Relaxed structures: In0.4375Ga0.5625As0.9375Sb0.0625/In0.25Al0.75As0.5Sb0.5 on InP(001)

Each layer is strained to the substrate's lattice, and an alloy is one quasirandom cell.

A superlattice of the two layers (Al18As33Ga12In18Sb15), relaxed in r2SCAN:
96
Lattice="8.3226 0 0 0 8.3226 0 0 0 35.9156" pbc="T T T"
In 8.31 4.245 0.835
Ga 4.168 4.299 0.784
In 4.145 8.212 0.807
In 0.019 8.238 0.875
As 2.194 4.31 2.262
As 6.122 4.286 2.265
As 2.099 8.198 2.423
As 6.227 8.217 2.38
In 2.122 2.136 3.743
In 6.201 2.123 3.75
Ga 2.121 6.201 3.826
Ga 6.205 6.212 3.777
As 8.301 6.136 5.109
As 4.188 6.235 5.222
As 4.16 2.08 5.345
As 0.001 2.191 5.257
Ga 4.18 4.177 6.617
Ga 8.299 4.208 6.629
Ga 4.18 8.3 6.624
In 8.297 8.28 6.639
As 2.095 4.238 7.93
As 6.221 4.156 8.017
As 2.199 8.241 8.035
As 6.115 0.015 8.123
Ga 2.212 6.202 9.369
Ga 6.12 6.21 9.385
In 2.103 2.114 9.479
Ga 6.194 2.123 9.482
Sb 0.01 6.242 10.744
As 8.213 2.081 10.888
As 4.162 6.134 10.856
As 4.249 2.188 10.991
Ga 4.175 4.207 12.392
In 4.185 8.278 12.381
In 8.295 0.027 12.481
In 8.31 4.134 12.483
As 2.209 4.222 13.88
As 6.114 4.254 13.899
As 6.212 8.227 14.021
As 2.107 8.251 13.96
Ga 2.124 6.22 15.326
In 2.137 2.091 15.421
In 6.194 2.117 15.408
Ga 6.199 6.2 15.384
As 0.019 6.131 16.658
As 4.142 6.238 16.8
As 8.32 2.157 16.909
As 4.174 2.054 17.037
Al 0.027 4.223 18.201
Al 4.143 4.198 18.219
In 8.282 8.222 18.267
Al 4.208 8.255 18.273
Sb 6.245 4.281 19.749
Sb 2.087 4.201 19.847
As 6.135 8.175 19.751
Sb 2.172 8.299 19.923
In 6.231 1.968 21.258
Al 2.084 2.109 21.434
Al 6.137 6.348 21.355
Al 2.194 6.229 21.507
As 4.215 6.278 22.892
Sb 8.281 6.277 22.89
Sb 0.021 2.041 23.041
Sb 4.135 2.063 23.044
Al 4.273 4.328 24.372
Al 8.19 4.214 24.494
Al 4.167 8.167 24.476
Al 0.009 8.255 24.602
Sb 2.115 4.279 25.878
As 6.187 4.309 25.892
As 2.125 8.157 25.887
As 6.211 8.186 25.882
In 6.148 2.082 27.289
In 2.206 1.965 27.386
Al 6.22 6.255 27.406
Al 2.104 6.331 27.5
As 8.304 6.234 28.77
As 4.186 6.282 28.853
As 4.215 2.036 29.033
Sb 8.305 2.122 28.987
Al 4.156 4.197 30.216
Al 0.021 4.359 30.327
Al 4.25 8.276 30.352
In 8.227 8.168 30.546
Sb 6.206 4.299 31.825
Sb 2.127 4.231 31.891
As 6.058 8.179 31.983
Sb 2.233 8.296 32.035
In 6.206 2.035 33.406
Al 2.111 2.143 33.494
Al 6.059 6.291 33.522
Al 2.251 6.214 33.61
Sb 8.294 6.262 34.891
Sb 0.061 2.064 35.087
As 4.182 6.163 35.099
Sb 4.099 2.182 35.186
